Relaxed structures: amorphous Hf85Lu9Si6 oxynitride with 50% N

A learned potential made each cell by melting and quenching, and DFT then relaxed it at 0 K.

A cell of the glass, with its volume free (Hf33Lu4N30O31Si2), relaxed in r2SCAN+rVV10:
100
Lattice="10.9832 0 0 0 10.9832 0 0 0 10.9832" pbc="T T T"
Hf 4.461 6.032 0.145
N 10.789 3.188 0.318
O 8.171 3.348 0.322
N 5.226 8.121 0.321
Hf 8.3 9.997 0.263
O 9.383 6.012 0.405
N 10.199 10.78 0.599
O 4.917 2.081 0.656
Hf 1.707 3.724 0.684
O 2.746 7.09 0.775
O 0.007 8.104 0.828
N 6.444 5.756 0.977
Hf 9.572 1.798 1.144
O 7.763 8.339 1.243
N 7.629 0.84 1.371
O 2.454 2.005 1.437
N 3.548 4.651 1.351
Hf 3.45 8.926 1.373
N 1.733 10.123 1.632
Hf 7.662 4.509 2.151
Hf 10.59 6.632 2.179
Hf 6.197 7.465 2.208
O 0.942 5.001 2.324
Lu 4.393 3 2.482
Hf 10.963 9.568 2.508
Hf 2.855 5.877 2.842
N 9.032 2.602 2.917
Si 7.544 1.642 2.958
N 3.934 10.227 3.035
Hf 2.39 0.6 3.091
N 6.494 3.075 3.131
O 9.328 5.231 3.069
N 4.232 7.475 3.083
O 1.367 7.513 3.169
N 9.623 8.067 3.414
O 9.756 10.925 3.411
O 6.504 9.031 3.618
N 6.734 5.976 3.808
O 7.182 0.445 4.048
Hf 10.534 3.628 4.048
N 1.212 2.255 4.135
N 3.717 4.479 4.18
N 1.26 10.309 4.246
Hf 8.453 9.513 4.346
Hf 2.58 8.727 4.367
Hf 5.211 10.652 4.472
N 4.098 1.497 4.724
Hf 6.001 4.172 5.046
Lu 8.777 6.339 4.978
Hf 5.805 7.576 5.018
Hf 10.816 0.693 5.123
Hf 2.748 3.036 5.322
O 10.694 5.266 5.262
N 9.804 2.443 5.536
N 4.358 9.025 5.533
N 7.643 8.129 5.788
O 9.866 9.929 5.783
O 6.752 2.412 5.886
N 1.745 8.023 6.167
N 7.637 4.857 6.329
O 5.104 6.545 6.576
N 4.862 3.891 6.85
Hf 8.46 3.033 6.865
O 1.618 3.93 6.934
O 0.585 0.514 7.036
Hf 5.004 1.803 6.977
O 6.119 0.047 7.137
Lu 0.671 5.991 7.059
Hf 0.412 9.29 7.105
O 2.956 1.934 7.215
Hf 3.545 7.775 7.158
N 10.143 7.637 7.505
Hf 8.341 8.501 7.731
Hf 6.328 5.508 7.93
O 8.635 10.481 7.861
O 2.637 6.159 8
Hf 1.023 2.229 8.11
Si 7.298 0.283 8.254
Hf 3.4 4.333 8.287
O 7.574 1.908 8.418
O 10.097 3.141 8.35
O 4.013 9.112 8.389
O 6.736 7.432 8.629
O 4.893 1.772 9.024
N 0.915 9.035 9.103
O 7.924 5.197 9.254
O 0.066 5.644 9.255
N 4.913 5.204 9.368
O 1.461 0.982 9.644
N 2.363 3.316 9.75
Hf 10.668 7.58 9.794
N 6.866 10.745 9.834
N 8.82 8.437 9.856
Hf 5.117 9.564 9.875
Hf 9.686 4.322 10.021
Hf 3.459 1.511 10.39
Hf 7.618 6.873 10.521
Lu 6.664 1.95 10.565
Hf 1.094 10.333 10.639
N 3.538 10.433 10.764

A cell of the glass, with its volume free (Hf33Lu3N31O30Si3), relaxed in r2SCAN+rVV10:
100
Lattice="10.8504 0 0 0 10.8504 0 0 0 10.8504" pbc="T T T"
O 2.092 8.772 0.036
O 9.596 2.839 0.143
Si 2.463 10.46 0.109
O 9.547 0.421 0.314
O 10.818 5.825 0.339
Hf 6.89 6.359 0.324
Hf 9.133 9.359 0.267
N 4.152 10.617 0.36
N 1.381 3.387 0.454
O 4.335 3.017 0.686
O 7.078 1.72 0.945
Hf 1.908 5.314 0.974
Hf 0.245 1.66 1.078
Hf 5.346 9.089 1.131
N 1.448 0.023 1.418
O 8.37 5.632 1.512
O 7.389 9.933 1.687
O 5.88 4.904 1.906
N 9.944 8.548 1.943
Hf 1.224 8.789 1.973
Si 4.57 3.836 2.128
Hf 10.115 6.441 2.165
N 6.414 7.483 2.179
N 1.306 6.796 2.345
N 3.421 5.104 2.373
Hf 7.936 1.011 2.567
N 3.83 8.597 2.564
O 9.95 1.579 2.713
Hf 4.697 6.652 3.126
Hf 7.462 5.207 3.289
Hf 7.905 8.696 3.364
N 4.676 2.978 3.57
N 10.437 4.978 3.591
N 8.024 3.259 3.674
O 3.723 0.308 3.778
O 6.437 0.723 3.838
Si 3.244 9.628 3.766
O 1.589 9.415 3.931
O 8.898 10.374 4.035
O 1.149 2.096 4.064
Lu 1.816 5.418 4.066
Hf 10.086 3.054 4.222
N 8.515 6.884 4.252
Hf 3.099 2.233 4.649
Lu 0.169 0.099 4.733
N 5.949 5.811 4.683
O 3.496 6.679 4.825
Lu 6.422 2.61 4.874
N 6.783 9.08 5.091
O 3.698 9.227 5.313
Hf 5.311 10.628 5.423
Hf 9.932 5.824 5.515
O 9.507 1.495 5.579
N 2.795 4.109 5.635
N 0.865 6.614 5.743
Hf 7.039 7.237 6
N 10.63 3.978 6.095
N 3.99 1.303 6.235
Hf 4.464 5.256 6.168
Hf 2.381 7.865 6.214
O 10.19 9.531 6.247
Hf 8.273 10.505 6.276
N 6.672 0.922 6.559
O 6.123 3.906 6.712
N 1.12 0.732 6.861
O 8.434 5.986 7.018
Hf 1.565 4.827 7.192
Hf 10.449 2.261 7.309
O 5.609 6.626 7.415
N 2.934 6.498 7.558
N 7.783 8.611 7.604
O 4.788 9.83 7.597
Hf 5.233 2.243 7.669
Hf 2.943 0.122 7.754
N 1.914 9.018 7.893
Hf 0.045 10.145 8.003
N 9.285 0.547 8.208
N 3.876 4.173 8.298
Hf 7.351 4.34 8.425
N 9.052 3.28 8.509
O 0.104 6.104 8.491
N 1.01 3.348 8.57
Hf 9.059 7.266 8.677
Hf 6.183 9.132 8.824
N 3.947 1.467 9.065
Hf 4.39 6.157 9.084
N 6.56 2.554 9.231
Hf 1.414 7.612 9.265
N 10.405 8.634 9.533
O 1.742 0.265 9.604
Hf 2.78 3.049 9.616
O 8.476 5.586 9.712
Hf 8.37 1.635 9.753
O 5.993 5.171 9.839
Hf 10.396 4.266 9.861
O 6.797 10.672 9.918
O 2.686 6.147 10.228
N 5.285 7.81 10.302
O 7.898 7.973 10.294
Hf 5.381 1.404 10.693

A cell of the glass, with its volume free (Hf33Lu4N30O31Si2), relaxed in r2SCAN+rVV10:
100
Lattice="10.8824 0 0 0 10.8824 0 0 0 10.8824" pbc="T T T"
O 9.261 10.708 0.017
O 10.185 5.833 0.219
O 7.557 4.389 0.388
O 4.222 10.51 0.552
N 1.917 8.706 0.814
Hf 0.062 9.874 0.861
O 4.634 7.517 1.12
N 6.106 1.351 1.28
N 7.332 7.167 1.265
O 4.839 4.408 1.429
Hf 8.006 0.48 1.511
O 2.103 5.993 1.527
Hf 8.918 5.388 1.736
O 2.45 2.452 1.937
O 6.79 9.782 1.991
Hf 5.835 6.137 2.204
O 0.814 0.135 2.39
O 9.936 3.89 2.421
Hf 2.873 7.733 2.361
Hf 5.011 10.692 2.437
Hf 2.985 4.313 2.518
O 9.503 9.738 2.453
Lu 6.17 2.815 2.849
Si 1.73 1.364 2.934
Hf 8.064 8.285 2.871
N 7.214 4.708 3.006
O 9.584 6.886 2.991
N 8.246 1.654 3.099
O 4.13 6.234 3.425
O 4.202 9.011 3.414
O 2.975 0.468 3.691
N 1.422 8.3 3.807
O 6.695 7.039 3.882
N 5.743 0.964 3.998
N 0.763 2.201 4.028
Hf 9.614 2.868 4.086
N 1.8 5.212 4.244
N 3.904 3.479 4.305
Hf 10.644 9.879 4.311
Hf 0.174 6.588 4.626
N 7.478 9.367 4.681
O 9.525 5.032 4.836
Hf 7.365 5.273 4.883
Hf 7.595 0.473 4.965
Hf 2.735 9.47 5.032
Lu 5.468 8.282 5.115
N 9.711 0.657 5.19
Hf 4.221 1.503 5.257
Hf 1.713 3.383 5.316
Hf 3.623 5.532 5.305
N 10.006 8.3 5.391
N 7.87 3.19 5.759
O 5.589 5.736 5.96
O 3.447 7.545 5.986
N 4.416 10.204 5.968
N 1.104 10.125 6.052
N 2.416 1.727 6.417
N 0.053 3.404 6.531
Hf 8.291 8.525 6.503
Hf 0.256 1.163 6.578
N 8.195 6.423 6.633
N 0.737 6.456 6.783
Hf 9.161 4.576 6.899
N 7.379 0.091 7.12
N 5.119 1.924 7.064
O 2.965 4.476 7.06
O 6.181 8.32 7.141
Hf 0.446 8.501 7.266
Hf 6.981 2.357 7.504
Hf 5.384 10.2 7.694
Hf 6.495 6.197 7.892
Hf 0.974 4.767 8.038
Hf 3.383 2.329 8.126
N 9.505 8.866 8.175
Lu 3.278 7.017 8.269
N 10.282 1.013 8.443
N 7.146 4.269 8.418
N 9.958 5.002 8.733
O 3.841 0.407 8.904
Hf 8.562 10.79 8.93
O 1.543 2.623 9.046
N 1.676 8.35 8.959
O 4.389 8.741 9.131
Hf 9.359 7.026 9.389
N 7.466 7.247 9.388
N 7.429 1.681 9.533
O 2.006 5.694 9.502
N 5.069 6.081 9.455
Si 0.423 1.576 9.714
O 4.642 2.802 9.798
O 6.54 10.022 9.777
Lu 8.899 3.434 9.976
Hf 2.797 9.751 10.055
Hf 5.792 4.37 10.24
Hf 5.548 0.984 10.308
O 1.185 0.218 10.357
Hf 5.987 8.032 10.519
O 10.476 2.346 10.839
Hf 1.112 6.901 10.847
O 10.34 8.214 10.785

A cell of the glass, with its volume free (Hf34Lu3N31O30Si2), relaxed in r2SCAN+rVV10:
100
Lattice="10.8747 0 0 0 10.8747 0 0 0 10.8747" pbc="T T T"
N 3.295 4.52 0.343
N 8.409 5.622 0.388
Hf 3.474 6.751 0.415
Hf 0.798 9.381 0.559
Hf 8.668 3.554 0.934
Lu 10.499 6.282 0.887
N 7.492 10.033 0.884
N 5.779 6.131 0.951
N 10.534 0.195 1.204
Hf 6.197 0.861 1.161
O 4.74 10.175 1.516
O 1.407 2.288 1.558
Si 7.339 5.925 1.63
Hf 5.844 8.399 1.593
O 10.151 8.364 1.566
N 1.692 6.357 1.705
Hf 1.873 4.25 1.807
O 8.069 1.849 2.031
O 5.328 3.047 1.958
N 10.441 4.372 2.084
O 1.926 9.922 2.165
Hf 9.138 9.943 2.226
N 3.983 7.665 2.299
O 7.34 4.506 2.472
O 7.589 7.322 2.482
Hf 0.895 0.75 2.801
Hf 5.083 4.845 2.902
O 5.843 0.974 3.275
Hf 3.6 9.694 3.429
O 2.825 0.88 3.464
N 3.108 4.631 3.474
Hf 2.513 6.799 3.465
Hf 7.197 2.615 3.667
O 5.652 8.935 3.712
O 7.997 9.607 3.844
O 10.361 10.675 3.901
Hf 10.295 4.573 4.132
O 6.019 6.012 4.268
Hf 4.08 1.831 4.61
O 5.53 3.427 4.62
Hf 7.322 7.658 4.597
N 0.964 5.922 4.743
N 2.445 8.581 4.733
N 8.392 3.975 4.809
Hf 6.362 10.526 4.835
N 0.181 2.948 4.994
N 7.878 1.094 5.102
N 9.479 8.024 5.258
N 4.397 10.834 5.416
Hf 2.504 4.561 5.619
Hf 9.197 10.169 5.575
Hf 0.533 7.626 5.77
Hf 9.047 2.499 5.999
N 3.017 2.595 6.103
O 7.614 6.37 6.143
Hf 6.322 4.819 6.236
N 4.157 5.466 6.231
N 7.118 9.177 6.24
O 10.419 0.706 6.58
Hf 3.189 9.517 6.675
Hf 1.059 2.234 6.875
O 4.598 8.017 7.145
O 2.009 0.371 7.172
O 7.355 3.104 7.304
O 1.314 4.429 7.305
Hf 8.777 7.483 7.386
N 1.44 8.736 7.404
N 10.68 6.648 7.461
O 9.52 9.451 7.529
Si 4.395 6.424 7.63
O 9.966 2.959 7.728
Hf 6.119 9.398 8.068
N 5.88 5.753 8.159
Hf 0.379 10.36 8.195
Lu 3.687 1.521 8.272
Hf 10.354 4.848 8.456
N 4.213 10.222 8.46
O 8.549 5.724 8.612
N 7.214 0.166 8.8
O 4.314 3.49 8.85
N 3.143 6.345 8.794
N 1.715 2.437 8.909
Hf 1.334 7.359 8.947
Hf 8.108 2.078 8.953
N 7.531 8.214 9.094
Hf 2.495 4.366 9.223
O 9.79 0.629 9.349
Hf 6.973 6.343 9.72
O 10.564 8.821 9.737
N 0.695 5.509 9.947
Hf 8.534 9.892 9.862
O 1.628 10.745 10.014
O 9.684 3.171 10.17
Hf 3.732 10.023 10.411
Lu 0.466 1.729 10.541
O 5.028 8.331 10.548
N 4.554 1.216 10.622
N 7.036 2.709 10.588
N 2.334 8.312 10.563
Hf 4.986 3.173 10.724

A cell of the glass, with its volume free (Hf33Lu3N31O30Si3), relaxed in r2SCAN+rVV10:
100
Lattice="10.981 0 0 0 10.981 0 0 0 10.981" pbc="T T T"
Hf 7.071 3.003 0.134
N 2.011 8.129 0.099
Lu 9.588 5.247 0.212
Si 6.829 6.573 0.154
Hf 4.015 5.024 0.789
Si 1.653 6.602 0.793
N 5.291 6.716 0.796
Hf 0.806 9.688 0.852
N 6.351 1.165 0.992
Hf 10.102 2.111 1.005
O 3.02 1.517 1.172
O 8.122 6.657 1.24
O 0.086 6.411 1.296
Hf 3.894 8.282 1.414
O 8.739 3.676 1.515
Hf 8.881 8.576 1.534
O 0.621 0.705 1.675
O 7.208 9.707 1.659
Hf 4.734 2.212 1.917
O 6.23 3.757 2.014
Si 7.392 0.38 2.057
N 2.807 6.582 2.109
N 9.03 0.662 2.202
O 2.493 9.676 2.253
N 3.379 3.801 2.438
O 0.247 3.089 2.538
N 10.688 8.985 2.641
Hf 2 1.909 2.94
O 4.77 8.937 3.152
Hf 7.526 4.307 3.414
Hf 10.466 10.842 3.545
O 6.747 0.267 3.631
N 4.038 1.185 3.59
Hf 2.713 5.239 3.645
O 9.314 5.452 3.609
Hf 10.405 7.24 3.718
N 8.371 8.01 3.742
Hf 6.636 9.205 3.694
O 0.813 5.723 3.949
Hf 10.715 4.025 4.13
Hf 3.17 10.256 4.064
N 1.382 0.41 4.387
O 6.478 5.8 4.381
O 9.026 3.061 4.555
O 1.665 3.365 4.665
N 6.429 3.281 4.895
Hf 5.502 1.41 5.209
O 3.19 8.455 5.33
O 3.556 5.188 5.441
N 9.716 10.685 5.396
Hf 7.665 7.078 5.604
O 10.971 7.486 5.621
N 6.634 8.997 5.701
O 4.422 10.653 5.788
Hf 5.431 4.884 6.005
Hf 7.978 3.048 6.294
O 8.538 5.251 6.366
N 7.245 1.118 6.579
N 4.229 2.384 6.568
Hf 2.406 3.53 6.591
Hf 8.091 10.205 6.561
Hf 1.625 8.269 6.655
Hf 4.768 8.499 6.74
Hf 0.192 0.419 6.76
N 5.993 6.658 6.924
N 1.719 10.133 7.342
Hf 3.317 0.619 7.356
O 9.604 2.274 7.418
N 0.919 4.781 7.426
Hf 10.368 6.319 7.403
N 8.686 7.705 7.392
N 1.464 1.956 7.585
O 6.544 4.057 7.64
N 3.244 7.6 7.922
O 3.634 4.543 8.045
O 9.797 10.624 8.051
O 4.46 9.884 8.21
Hf 7.528 5.951 8.403
N 0.686 7.453 8.391
Hf 8.341 1.123 8.734
Hf 10.759 3.438 8.687
Hf 2.236 5.961 8.699
Hf 4.899 3.011 8.765
N 7.429 10.262 8.828
N 9.518 5.133 8.95
N 3.912 1.259 9.171
Hf 8.846 8.841 9.193
O 6.563 1.967 9.292
Hf 2.748 9.157 9.393
N 7.413 7.492 9.839
Lu 5.587 10.9 9.924
O 1.533 10.622 10.161
Lu 2.084 1.68 10.3
N 8.88 2.155 10.344
O 7.211 5.046 10.446
N 0.407 3.094 10.561
N 2.307 5.458 10.674
N 4.87 3.463 10.767
O 4.268 9.448 10.782
N 9.945 9.142 10.93

A cell of the glass, with its volume free (Hf33Lu4N30O31Si2), relaxed in r2SCAN+rVV10:
100
Lattice="10.8943 0 0 0 10.8943 0 0 0 10.8943" pbc="T T T"
Hf 3.099 8 0.011
N 4.104 9.98 0.242
N 7.993 2.978 0.444
O 0.375 0.326 0.484
O 9.712 9.05 0.468
Hf 6.147 9.378 0.495
N 10.006 5.659 0.643
O 5.485 4.8 0.681
O 6.843 0.511 0.84
N 7.256 7.472 0.785
N 0.125 3.217 1.146
Hf 3.4 0.725 1.3
O 2.654 4.58 1.342
O 4.731 2.138 1.368
O 1.503 8.872 1.439
Si 0.178 1.555 1.523
O 3.615 7.365 1.876
Hf 6.728 2.167 2.064
Hf 9.487 4.369 2.226
Hf 10.624 9.726 2.166
O 1.755 1.604 2.305
Lu 4.492 5.423 2.399
O 6.031 9.204 2.474
N 10.054 0.828 2.666
Hf 1.604 3.743 2.895
Hf 7.367 7.629 2.916
O 9.398 8.312 3.073
N 3.632 10.546 3.1
N 8.193 3.146 3.231
Hf 2.603 8.713 3.166
O 5.351 3.592 3.547
O 8.547 5.912 3.483
N 6.996 0.751 3.666
N 0.033 4.692 3.743
O 6.003 6.261 3.804
O 3.006 4.964 3.927
O 1.265 7.19 4.043
N 0.973 9.929 4.023
Hf 8.848 1.425 4.203
Hf 5.577 10.345 4.185
Hf 2.323 0.753 4.328
Hf 10.179 6.824 4.405
Lu 7.1 4.411 4.577
N 1.933 2.784 4.74
N 6.856 8.556 4.701
N 3.831 8.183 4.923
O 4.306 1.276 5.049
Hf 4.01 3.362 5.138
Hf 2.664 6.428 5.295
O 9.491 2.797 5.703
Hf 0.275 3.974 5.803
Hf 5.773 7.124 5.836
N 9.403 0.132 5.887
N 9.7 8.204 5.935
O 4.389 5.343 6.016
Hf 0.203 9.793 5.971
Hf 7.931 9.482 6.08
O 2.189 10.839 6.139
O 6.147 3.014 6.179
O 9.953 5.623 6.182
N 6.037 10.426 6.442
O 7.164 5.565 6.471
Hf 3.25 9.221 6.692
N 1.712 5.403 6.766
O 1.563 8.199 6.858
Hf 5.187 1.289 7.126
N 3.572 2.814 7.198
O 4.481 7.729 7.373
N 7.177 8.041 7.37
Hf 9.769 1.526 7.455
O 0.481 2.773 7.473
Hf 8.758 6.779 7.473
O 0.5 0.209 7.867
Hf 6.793 3.928 7.912
Hf 3.393 4.795 7.992
N 4.077 10.558 8.19
Hf 2.108 1.927 8.307
Hf 0.851 6.681 8.253
Hf 5.75 9.118 8.359
N 8.535 2.918 8.495
N 10.062 7.78 8.849
N 5.954 2.087 8.882
N 5.225 4.858 8.889
O 9.15 0.401 9.082
O 10.86 4.983 9.069
N 7.988 5.726 9.312
N 2.416 3.662 9.426
O 2.099 9.375 9.57
O 6.888 10.121 9.617
Lu 10.761 9.941 9.652
Si 3.306 10.533 9.705
N 2.205 6.469 9.751
Hf 7.571 1.333 9.953
Hf 9.152 4.142 10.022
N 5.064 7.904 10.04
N 2.851 1.201 10.165
Lu 4.515 3.15 10.316
Hf 6.137 6.156 10.28
Hf 1.296 4.79 10.699
Hf 9.116 7.239 10.705
